Relaxed surfaces of ZrSi2 (Cmcm)

Miller indices refer to the conventional cell with roughly a = 3.7 Å, b = 14.7 Å, c = 3.7 Å. A slab's termination, or an adsorbate's site, needn't be the most stable one. Unless it was free, the lattice is the bulk crystal's, which may come from another functional.

A (021) slab with N added as an adsorbate (NSi24Zr12), relaxed in RPBE with the first 22 atoms held:
37
Lattice="7.4384 0 0 1.8596 8.3243 0 0 0 23.981" pbc="T T F"
Si 3.719 5.865 6.236
Si 7.438 5.865 6.236
Si 3.719 2.035 6.675
Si 7.438 2.035 6.675
Zr 1.86 7.674 7.316
Zr 5.579 7.674 7.316
Zr 1.86 4.116 7.527
Zr 5.579 4.116 7.527
Si 1.86 1.327 8.189
Si 5.579 1.327 8.189
Si 3.72 6.086 8.576
Si 7.439 6.086 8.576
Si 3.719 3.878 9.538
Si 7.439 3.878 9.538
Si 3.72 0.459 9.932
Si 7.439 0.459 9.932
Zr 1.86 6.04 10.576
Zr 5.579 6.04 10.576
Zr 1.86 2.399 10.905
Zr 5.579 2.399 10.905
Si 3.719 7.981 11.549
Si 7.438 7.981 11.549
Si 3.734 4.548 11.925
Si 7.421 4.548 11.926
Si 3.75 2.33 12.9
Si 7.404 2.337 12.902
Si 1.84 7.109 13.281
Si 5.579 7.093 13.308
Zr 1.859 4.332 13.903
Zr 5.577 4.352 13.962
Zr 1.849 0.733 14.146
Zr 5.582 0.754 14.202
Si 3.706 6.39 14.808
Si 7.442 6.403 14.822
Si 3.634 2.541 15.353
Si 7.518 2.552 15.356
N 1.858 2.69 15.507
